Relaxed structures from a DFT study of perovskite SrTiO3 with 1 Ce for Ti in 8 formula units; stress-free

They can include metastable forms, forms that only their symmetry keeps from distorting, and reference structures, such as a clean host or a free molecule. Many lattices were held, and may come from another functional. Learned potentials proposed many of the starting structures, and made any amorphous part.

A crystal, started in the perovskite structure (1 Ce, 24 O, 8 Sr and 7 Ti atoms), loosely relaxed in PBEsol with the lattice free:
40
Lattice="7.8716 -0.0141 -0.0099 -0.0141 7.9124 -0.0013 -0.0099 -0.0013 7.9447" pbc="T T T"
Sr 3.943 3.926 -0.004
O 5.978 5.883 0.039
O 5.618 2.001 0.103
Sr 7.772 3.894 0.057
O 1.946 6.231 0.097
Sr 7.806 7.789 0.085
O 2.3 1.717 0.189
O 7.833 1.974 1.774
O 2.029 4 1.766
Ti 5.931 1.893 1.907
Ti 1.951 5.841 1.897
Ti 5.883 5.856 1.933
O 3.955 5.974 1.982
O 5.931 7.88 1.979
Ti 2.05 1.834 2.051
O 5.857 3.952 2.054
O -0.003 5.898 2.061
O 1.923 0 2.322
O 3.941 1.914 2.348
Sr 7.773 3.986 3.836
O 1.675 2.317 3.872
Sr 3.951 3.976 3.851
Sr 4.024 7.748 3.886
Sr 7.793 7.8 3.875
O 6.177 1.897 4.025
O 2.002 5.675 4.026
O 5.892 5.949 3.986
O 4.104 2.395 5.79
O 2.385 7.765 5.777
Ti 5.915 1.857 5.862
O 6.252 4 5.936
Ti 5.867 5.802 5.909
Ti 1.882 5.921 5.872
O 0.038 6.248 5.929
O 5.675 0.007 5.993
Ce 1.975 1.967 5.979
O 4.021 5.655 6.035
O 7.735 1.754 6.408
O 1.768 4.111 6.395
Sr 3.989 7.745 7.925

A crystal, started in the perovskite structure (CeSr8Ti7O24), relaxed in PBEsol with the lattice free:
{"group": "R3", "cell": {"a": 11.194, "c": 13.692}, "sites": [["Ce", "3a", 0, 0, 0.2533], ["O", "9b", 0.0113, 0.7398, 0.9947], ["O", "9b", 0.0152, 0.7773, 0.497], ["O", "9b", 0.0547, 0.8684, 0.1724], ["O", "9b", 0.0628, 0.3892, 0.1839], ["O", "9b", 0.0775, 0.1663, 0.6707], ["O", "9b", 0.1109, 0.4358, 0.6808], ["O", "9b", 0.165, 0.0867, 0.8361], ["O", "9b", 0.1724, 0.0468, 0.3518], ["Sr", "3a", 0, 0, 0.4999], ["Sr", "3a", 0, 0, 0.9887], ["Sr", "9b", 0.0146, 0.5094, 0.4941], ["Sr", "9b", 0.1683, 0.8223, 0.3295], ["Ti", "3a", 0, 0, 0.7452], ["Ti", "9b", 0.0024, 0.498, 0.2422], ["Ti", "9b", 0.0094, 0.5036, 0.7439]]}

A crystal, started in the perovskite structure (CeSr8Ti7O24), relaxed in r2SCAN+rVV10 with the lattice free:
{"group": "R3", "cell": {"a": 11.216, "c": 13.712}, "sites": [["Ce", "3a", 0, 0, 0.2531], ["O", "9b", 0.0112, 0.7403, 0.9946], ["O", "9b", 0.0152, 0.7762, 0.4969], ["O", "9b", 0.0557, 0.8701, 0.1713], ["O", "9b", 0.064, 0.391, 0.1834], ["O", "9b", 0.078, 0.166, 0.6706], ["O", "9b", 0.1095, 0.4348, 0.6805], ["O", "9b", 0.1652, 0.0863, 0.836], ["O", "9b", 0.1732, 0.0485, 0.351], ["Sr", "3a", 0, 0, 0.5007], ["Sr", "3a", 0, 0, 0.9902], ["Sr", "9b", 0.0142, 0.5091, 0.495], ["Sr", "9b", 0.1688, 0.8229, 0.3305], ["Ti", "3a", 0, 0, 0.7459], ["Ti", "9b", 0.0027, 0.4984, 0.2426], ["Ti", "9b", 0.0091, 0.5035, 0.7439]]}

A crystal, started in the perovskite structure (CeSr8Ti7O24), relaxed in LDA with the lattice free:
{"group": "R3", "cell": {"a": 11.089, "c": 13.522}, "sites": [["Ce", "3a", 0, 0, 0.2529], ["O", "9b", 0.0109, 0.7394, 0.9937], ["O", "9b", 0.0149, 0.7776, 0.4956], ["O", "9b", 0.0533, 0.8661, 0.1727], ["O", "9b", 0.0627, 0.3882, 0.1835], ["O", "9b", 0.0775, 0.1668, 0.6699], ["O", "9b", 0.1116, 0.4361, 0.6804], ["O", "9b", 0.1647, 0.0866, 0.8354], ["O", "9b", 0.172, 0.0451, 0.3519], ["Sr", "3a", 0, 0, 0.5004], ["Sr", "3a", 0, 0, 0.9894], ["Sr", "9b", 0.0154, 0.5091, 0.4949], ["Sr", "9b", 0.1684, 0.8217, 0.3302], ["Ti", "3a", 0, 0, 0.7465], ["Ti", "9b", 0.0028, 0.4985, 0.2434], ["Ti", "9b", 0.0083, 0.5031, 0.7448]]}
